Relaxed structures: Pm-3m KMgF3(110) on I-42d CuInSe2(110)

2 cells of KMgF3(110) on 1 of CuInSe2(110), with [1-11] along [1-11]; the film is strained by +4.0% and +3.6% in the plane and −2.1% along its normal. The learned potential PET-MAD placed the film on the substrate, for up to three pairs of terminations. DFT then relaxed up to 6 Å on each side of the interface, with the rest of the substrate held and the rest of the film rigid, and the same atoms of each slab alone.

The interface (11 Cu, 42 F, 11 In, 14 K, 14 Mg and 22 Se atoms), relaxed in r2SCAN+rVV10:
114
Lattice="7.1032 0 0 -2.3901 6.689 0 0 0 53.76" pbc="T T F"
Se 2.552 0.927 6.506
Se 4.715 4.078 6.673
Cu 2.667 3.074 7.394
In -1.908 6.515 7.377
Cu 3.309 0.126 8.615
Se 1.193 4.343 8.718
In 5.916 3.265 8.82
Se 5.732 0.689 8.95
Se 2.285 0.762 10.719
In 2.359 3.377 10.842
Cu 4.705 6.684 10.826
Se 4.801 4.273 10.976
Se 5.988 0.937 12.767
In 3.552 0 12.89
Cu -1.195 3.345 12.89
Se 1.099 4.08 13.014
Se 4.65 4.08 14.812
In 0 0 14.936
Cu 2.357 3.345 14.936
Se 2.436 0.937 15.059
Se 1.241 4.282 16.858
Cu 3.552 0 16.982
In -1.195 3.345 16.982
Se 5.845 0.735 17.105
Se 2.294 0.735 18.904
Cu 0 0 19.027
In 2.357 3.345 19.027
Se 4.793 4.282 19.151
Se 5.988 0.937 20.949
In 3.552 0 21.073
Cu -1.195 3.345 21.073
Se 1.099 4.08 21.197
Se 4.641 4.071 22.981
Cu 2.356 3.346 23.108
In -2.387 6.678 23.113
Se 2.429 0.953 23.244
Se 1.189 4.364 24.955
In -1.166 3.293 25.109
Cu 3.461 0.063 25.232
Se 5.835 0.706 25.295
Cu -1.891 6.55 26.62
In 2.246 3.428 27.101
Se 4.795 4.271 27.226
Se 2.509 0.842 27.294
F 0.448 2.899 28.359
F 2.192 5.27 28.352
K 4.929 1.629 29.418
K -0.031 5.08 29.605
F 7.069 0.042 29.663
Mg 1.235 1.681 29.659
Mg 3.557 5.018 29.699
F 2.684 3.159 29.775
F 2.392 0.736 30.949
F 4.873 4.225 30.927
F 0.077 2.5 31.031
F 2.403 5.831 31.04
F 4.761 1.69 32.334
K 0.044 0.013 32.384
Mg 3.595 0.006 32.36
Mg -1.143 3.348 32.354
K 2.403 3.337 32.396
F 0.041 5.012 32.408
F 2.402 0.859 33.726
F 4.746 4.19 33.717
F 0.016 2.51 33.757
F 2.389 5.882 33.759
F 0.043 0.008 35.115
Mg 1.221 1.68 35.115
K 4.773 1.68 35.115
F 2.399 3.352 35.115
K 0.026 5.024 35.115
Mg 3.578 5.024 35.115
F 2.408 0.844 36.482
F 0.034 2.516 36.482
F 4.764 4.188 36.482
F 2.391 5.861 36.482
K 0.043 0.008 37.849
Mg 3.594 0.008 37.849
F 4.773 1.68 37.849
Mg -1.152 3.352 37.849
K 2.399 3.352 37.849
F 0.026 5.024 37.849
F 2.408 0.844 39.216
F 0.034 2.516 39.216
F 4.764 4.188 39.216
F 2.391 5.861 39.216
F 0.043 0.008 40.583
Mg 1.221 1.68 40.583
K 4.773 1.68 40.583
F 2.399 3.352 40.583
K 0.026 5.024 40.583
Mg 3.578 5.024 40.583
F 2.408 0.844 41.949
F 0.034 2.516 41.949
F 4.764 4.188 41.949
F 2.391 5.861 41.949
Mg 3.607 0 43.343
F 4.762 1.689 43.337
Mg -1.14 3.345 43.343
K 2.438 3.327 43.301
F 0.015 5.033 43.337
K -2.309 6.671 43.301
F 0.125 2.452 44.557
F 2.481 5.797 44.557
F 2.536 0.755 44.88
F 4.893 4.1 44.88
Mg 1.187 1.705 45.972
F 2.565 3.24 46.039
Mg 3.543 5.05 45.972
F -2.182 6.584 46.039
K 4.943 1.563 46.273
K 0.196 4.908 46.273
F 0.076 2.488 47.253
F 2.433 5.833 47.253

The strained slab of Pm-3m KMgF3(110) alone (42 F, 14 K and 14 Mg atoms), relaxed in r2SCAN+rVV10:
70
Lattice="7.1032 0 0 -2.3901 6.689 0 0 0 32" pbc="T T F"
F 0.057 2.502 6.615
F 2.413 5.846 6.615
K 4.939 1.564 7.563
K 0.189 4.912 7.554
F 2.547 3.249 7.821
F -2.199 6.593 7.82
Mg 1.18 1.71 7.874
Mg 3.536 5.054 7.874
F 2.549 0.746 8.927
F 4.904 4.09 8.927
F 0.142 2.439 9.32
F 2.5 5.785 9.32
K 0.054 0 10.545
Mg 3.592 0.009 10.489
F 4.753 1.694 10.496
K 2.414 3.343 10.545
Mg -1.154 3.354 10.489
F 0.007 5.038 10.496
F 2.354 0.882 11.816
F 4.711 4.226 11.816
F -0.023 2.557 11.946
F 2.334 5.901 11.946
F 0.027 0.019 13.258
Mg 1.205 1.691 13.258
K 4.757 1.691 13.258
F 2.383 3.363 13.258
K 0.01 5.035 13.258
Mg 3.562 5.035 13.258
F 2.392 0.855 14.625
F 0.018 2.527 14.625
F 4.748 4.199 14.625
F 2.375 5.872 14.625
K 0.027 0.019 15.992
Mg 3.578 0.019 15.992
F 4.757 1.691 15.992
Mg -1.168 3.363 15.992
K 2.383 3.363 15.992
F 0.01 5.035 15.992
F 2.392 0.855 17.359
F 0.018 2.527 17.359
F 4.748 4.199 17.359
F 2.375 5.872 17.359
F 0.027 0.019 18.726
Mg 1.205 1.691 18.726
K 4.757 1.691 18.726
F 2.383 3.363 18.726
K 0.01 5.035 18.726
Mg 3.562 5.035 18.726
F 2.392 0.855 20.093
F 0.018 2.527 20.093
F 4.748 4.199 20.093
F 2.375 5.872 20.093
K 2.422 3.338 21.444
K -2.325 6.682 21.444
Mg 3.591 0.011 21.486
F 4.746 1.7 21.48
Mg -1.156 3.356 21.486
F -0.001 5.044 21.48
F 0.109 2.463 22.7
F 2.465 5.808 22.7
F 2.52 0.766 23.024
F 4.877 4.111 23.024
Mg 1.171 1.716 24.115
Mg 3.527 5.061 24.115
F 2.549 3.251 24.182
F -2.198 6.595 24.182
K 4.927 1.574 24.416
K 0.18 4.918 24.416
F 0.061 2.499 25.397
F 2.417 5.844 25.397
